Relaxed structures from a DFT study of cleavage through a sheet of P on Si sites in the (111) plane of Si (Fd-3m); 1.95 P per nm² or 1 per 4 primitive cells of the plane, neutral cell, cut between atomic planes 2.36 Å apart

They can include metastable forms, forms that only their symmetry keeps from distorting, and reference structures, such as a clean host or a free molecule. Many lattices were held, and may come from another functional. Learned potentials proposed many of the starting structures, and made any amorphous part.

A slab (1 P and 47 Si atoms), relaxed in r2SCAN with the first 16 atoms held:
48
Lattice="7.6933 0 0 3.8467 6.6626 0 0 0 29" pbc="T T F"
Si 3.844 0 12.532
Si 7.691 0 12.532
Si 5.768 3.331 12.532
Si 9.614 3.331 12.532
Si 1.921 1.11 13.317
Si 5.768 1.11 13.317
Si 3.844 4.442 13.317
Si 7.691 4.442 13.317
Si 1.921 1.11 15.672
Si 5.768 1.11 15.672
Si 3.844 4.442 15.672
Si 7.691 4.442 15.672
Si 3.844 2.221 16.458
Si 7.691 2.221 16.458
Si 5.768 5.552 16.458
Si 9.614 5.552 16.458
Si 3.845 1.142 5.853
Si 7.691 1.142 5.853
Si 1.921 0.017 6.338
Si 5.768 0.015 6.336
Si 5.768 4.502 7.12
Si 9.614 4.502 7.119
Si 3.844 3.113 7.169
Si 7.691 3.113 7.169
Si 5.768 5.482 9.337
Si 9.614 5.482 9.336
Si 3.845 2.283 9.403
Si 7.691 2.283 9.403
Si 3.844 6.653 10.077
Si 7.691 6.653 10.077
Si 1.921 3.317 10.249
Si 5.768 3.318 10.25
Si 3.837 2.218 18.811
Si 7.699 2.218 18.811
Si 5.768 5.521 18.817
Si 9.614 5.548 18.828
Si 1.921 3.328 19.601
Si 5.768 3.292 19.618
Si 3.854 6.66 19.573
Si 7.682 6.66 19.573
Si 0.086 0.037 21.941
Si 3.756 0.037 21.941
Si 1.921 3.323 21.954
Si 5.768 3.464 22.032
Si 5.768 1.187 22.229
P 1.921 1.159 22.819
Si 3.818 4.486 22.751
Si 7.717 4.486 22.751

A slab (1 P and 47 Si atoms), relaxed in r2SCAN with the first 16 atoms held:
48
Lattice="7.6933 0 0 3.8467 6.6626 0 0 0 29" pbc="T T F"
Si 3.845 0 12.532
Si 7.692 0 12.532
Si 5.768 3.331 12.532
Si 9.615 3.331 12.532
Si 1.922 1.11 13.317
Si 5.768 1.11 13.317
Si 3.845 4.442 13.317
Si 7.692 4.442 13.317
Si 1.922 1.11 15.672
Si 5.768 1.11 15.672
Si 3.845 4.442 15.672
Si 7.692 4.442 15.672
Si 3.845 2.221 16.458
Si 7.692 2.221 16.458
Si 5.768 5.552 16.458
Si 9.615 5.552 16.458
Si 3.845 1.156 5.845
Si 7.692 1.156 5.844
Si 1.922 0.037 6.338
Si 5.768 0.037 6.338
Si 5.768 4.518 7.121
Si 9.615 4.518 7.121
Si 3.845 3.124 7.167
Si 7.692 3.124 7.167
Si 5.768 5.481 9.34
Si 9.615 5.481 9.34
Si 3.845 2.286 9.4
Si 7.692 2.286 9.4
Si 3.845 6.655 10.076
Si 7.692 6.655 10.076
Si 1.922 3.317 10.251
Si 5.768 3.317 10.251
Si 5.771 5.573 18.739
Si 9.613 5.573 18.739
Si 3.845 2.22 18.914
Si 7.692 2.234 18.918
Si 5.761 3.407 19.649
Si 9.622 3.407 19.649
Si 3.845 6.602 19.583
Si 7.692 6.594 19.608
Si 3.845 5.741 21.806
Si 7.692 5.726 21.831
Si 5.788 4.313 21.881
Si 9.595 4.313 21.881
Si 1.917 2.068 22.582
Si 5.773 2.068 22.582
P 7.692 1.009 23.159
Si 3.845 0.967 23.255

A slab (1 P and 47 Si atoms, net moment 3 μB), relaxed in r2SCAN with the first 16 atoms held:
48
Lattice="7.6933 0 0 3.8467 6.6626 0 0 0 29" pbc="T T F"
Si 3.844 0 12.532
Si 7.691 0 12.532
Si 5.768 3.331 12.532
Si 9.614 3.331 12.532
Si 1.921 1.11 13.317
Si 5.768 1.11 13.317
Si 3.844 4.442 13.317
Si 7.691 4.442 13.317
Si 1.921 1.11 15.672
Si 5.768 1.11 15.672
Si 3.844 4.442 15.672
Si 7.691 4.442 15.672
Si 3.844 2.221 16.458
Si 7.691 2.221 16.458
Si 5.768 5.552 16.458
Si 9.614 5.552 16.458
Si 3.844 1.143 5.853
Si 7.691 1.143 5.853
Si 1.921 0.017 6.335
Si 5.768 0.017 6.335
Si 5.768 4.503 7.119
Si 9.614 4.503 7.119
Si 3.844 3.114 7.168
Si 7.691 3.114 7.168
Si 5.768 5.482 9.336
Si 9.614 5.482 9.336
Si 3.844 2.284 9.403
Si 7.691 2.284 9.403
Si 3.845 6.653 10.077
Si 7.691 6.653 10.077
Si 1.921 3.317 10.25
Si 5.768 3.318 10.25
Si 3.845 2.223 18.808
Si 7.69 2.223 18.808
Si 5.768 5.554 18.808
Si 9.614 5.555 18.833
Si 0.006 0.007 19.595
Si 3.836 0.007 19.595
Si 1.921 3.324 19.594
Si 5.768 3.334 19.583
Si 0.064 0.042 21.959
Si 3.778 0.042 21.959
Si 1.921 3.258 21.958
Si 5.768 3.334 21.958
Si 5.768 1.113 22.645
Si 3.844 4.446 22.642
Si 7.692 4.446 22.642
P 1.921 1.114 22.859

A periodic cell of the crystal with a sheet of the guest (Si47P), relaxed in r2SCAN with its height free:
{"group": "P3m1", "cell": {"a": 7.693, "c": 18.763}, "sites": [["P", "1a", 0, 0, 0.0636], ["Si", "1a", 0, 0, 0.4377], ["Si", "1a", 0, 0, 0.5631], ["Si", "1a", 0, 0, 0.9395], ["Si", "1b", "1/3", "2/3", 0.2685], ["Si", "1b", "1/3", "2/3", 0.3949], ["Si", "1b", "1/3", "2/3", 0.7712], ["Si", "1b", "1/3", "2/3", 0.8963], ["Si", "1c", "2/3", "1/3", 0.1046], ["Si", "1c", "2/3", "1/3", 0.2296], ["Si", "1c", "2/3", "1/3", 0.6052], ["Si", "1c", "2/3", "1/3", 0.7314], ["Si", "3d", 0, 0.5, 0.5631], ["Si", "3d", 0.0004, 0.5002, 0.4375], ["Si", "3d", 0.0007, 0.5003, 0.9376], ["Si", "3d", 0.1654, 0.3308, 0.2291], ["Si", "3d", 0.1666, 0.3332, 0.6046], ["Si", "3d", 0.1667, 0.3334, 0.73], ["Si", "3d", 0.1676, 0.3351, 0.1039], ["Si", "3d", 0.3316, 0.1658, 0.7721], ["Si", "3d", 0.3333, 0.1666, 0.3963], ["Si", "3d", 0.3333, 0.1666, 0.8978], ["Si", "3d", 0.3339, 0.1669, 0.271], ["Si", "3d", 0.5014, 0.0027, 0.0621]]}
